Relaxed crystal structures

UO3 (P212121), relaxed in r2SCAN+rVV10:
{"group": "P2_12_12_1", "cell": {"a": 5.215, "b": 5.448, "c": 7.436}, "sites": [["U", "4a", 0.217, 0.1201, 0.1865], ["O", "4a", 0.0441, 0.8559, 0.0889], ["O", "4a", 0.0828, 0.6074, 0.7483], ["O", "4a", 0.0871, 0.865, 0.4259]]}

MnUO4 (Imma), relaxed in r2SCAN+rVV10:
{"group": "Imma", "cell": {"a": 6.585, "b": 6.949, "c": 6.567}, "sites": [["U", "4e", 0, 0.25, 0.0353], ["Mn", "4b", 0, 0, 0.5], ["O", "8i", 0.3, 0.25, 0.0336], ["O", "8h", 0, 0.9745, 0.1944]]}

CaUO4 (R-3m), relaxed in r2SCAN+rVV10:
{"group": "R-3m", "cell": {"a": 3.862, "c": 17.552}, "sites": [["U", "3a", 0, 0, 0], ["Ca", "3b", 0, 0, 0.5], ["O", "6c", 0, 0, 0.112], ["O", "6c", 0, 0, 0.3631]]}

MnUO4 (R-3m), relaxed in r2SCAN+rVV10:
{"group": "R-3m", "cell": {"a": 3.863, "c": 16.269}, "sites": [["U", "3a", 0, 0, 0], ["Mn", "3b", 0, 0, 0.5], ["O", "6c", 0, 0, 0.1198], ["O", "6c", 0, 0, 0.3681]]}

USb2O6 (C2/m), relaxed in r2SCAN+rVV10:
{"group": "C2/m", "cell": {"a": 13.542, "b": 3.975, "c": 5.054, "beta": 103.96}, "sites": [["U", "2a", 0, 0, 0], ["Sb", "4i", 0.6915, 0, 0.7354], ["O", "4i", 0.0837, 0, 0.3402], ["O", "4i", 0.5679, 0, 0.8723], ["O", "4i", 0.1962, 0, 0.9039]]}

Ni3UO6 (C2/m), relaxed in r2SCAN+rVV10:
{"group": "C2/m", "cell": {"a": 5.117, "b": 8.854, "c": 5.193, "beta": 108.65}, "sites": [["U", "2b", 0, 0.5, 0], ["Ni", "2c", 0, 0, 0.5], ["Ni", "4h", 0, 0.6744, 0.5], ["O", "4i", 0.2716, 0, 0.2706], ["O", "8j", 0.2523, 0.3392, 0.2702]]}

Ni3UO6 (R-3), relaxed in r2SCAN+rVV10:
{"group": "R-3", "cell": {"a": 5.111, "c": 14.977}, "sites": [["U", "3b", 0, 0, 0.5], ["Ni", "3a", 0, 0, 0], ["Ni", "6c", 0, 0, 0.3127], ["O", "18f", 0.3458, 0.9855, 0.2585]]}

Ni2UO6 (P312), relaxed in r2SCAN+rVV10:
{"group": "P312", "cell": {"a": 4.914, "c": 4.536}, "sites": [["U", "1a", 0, 0, 0], ["Ni", "1d", "1/3", "2/3", 0.5], ["Ni", "1f", "2/3", "1/3", 0.5], ["O", "6l", 0.3548, 0.0139, 0.2675]]}

Ni5U2O12 (R-3), relaxed in r2SCAN+rVV10:
{"group": "R-3", "cell": {"a": 5.028, "c": 28.212}, "sites": [["U", "6c", 0, 0, 0.4234], ["Ni", "3a", 0, 0, 0], ["Ni", "6c", 0, 0, 0.3234], ["Ni", "6c", 0, 0, 0.1664], ["O", "18f", 0.3207, 0.3492, 0.0396], ["O", "18f", 0.3349, 0.0204, 0.1293]]}

Ni3UO6 (R-3), relaxed in r2SCAN+rVV10:
{"group": "R-3", "cell": {"a": 5.244, "c": 14.184}, "sites": [["U", "3a", 0, 0, 0], ["Ni", "3b", 0, 0, 0.5], ["Ni", "6c", 0, 0, 0.3159], ["O", "18f", 0.339, 0.9768, 0.2564]]}

Ni3UO6 (Cmc21), relaxed in r2SCAN+rVV10:
{"group": "Cmc2_1", "cell": {"a": 8.735, "b": 5.149, "c": 9.992}, "sites": [["U", "4a", 0, 0.3296, 0.248], ["Ni", "4a", 0, 0.6826, 0.0222], ["Ni", "8b", 0.3304, 0.6728, 0.9903], ["O", "4a", 0, 0.0244, 0.1111], ["O", "8b", 0.1655, 0.4933, 0.1166], ["O", "4a", 0, 0.3625, 0.8864], ["O", "8b", 0.1569, 0.8327, 0.8884]]}

Ni3UO6 (P-1), relaxed in r2SCAN+rVV10:
{"group": "P-1", "cell": {"a": 5.113, "b": 5.115, "c": 10.06, "alpha": 95.07, "beta": 94.75, "gamma": 120}, "sites": [["U", "2i", 0.4172, 0.7514, 0.2517], ["Ni", "1a", 0, 0, 0], ["Ni", "1h", 0.5, 0.5, 0.5], ["Ni", "2i", 0.3227, 0.6563, 0.9686], ["Ni", "2i", 0.8458, 0.1726, 0.4999], ["O", "2i", 0.3591, 0.3878, 0.1129], ["O", "2i", 0.6883, 0.0101, 0.1126], ["O", "2i", 0.0655, 0.717, 0.1125], ["O", "2i", 0.463, 0.1166, 0.3857], ["O", "2i", 0.139, 0.4727, 0.3861], ["O", "2i", 0.7843, 0.7938, 0.3861]]}

Fe3UO6 (R-3), relaxed in r2SCAN+rVV10:
{"group": "R-3", "cell": {"a": 5.205, "c": 15.351}, "sites": [["U", "3b", 0, 0, 0.5], ["Fe", "3a", 0, 0, 0], ["Fe", "6c", 0, 0, 0.3084], ["O", "18f", 0.3472, 0.9893, 0.26]]}

Ni2UO6 (P312), relaxed in r2SCAN:
{"group": "P312", "cell": {"a": 4.926, "c": 4.551}, "sites": [["U", "1a", 0, 0, 0], ["Ni", "1d", "1/3", "2/3", 0.5], ["Ni", "1f", "2/3", "1/3", 0.5], ["O", "6l", 0.3542, 0.0142, 0.2679]]}
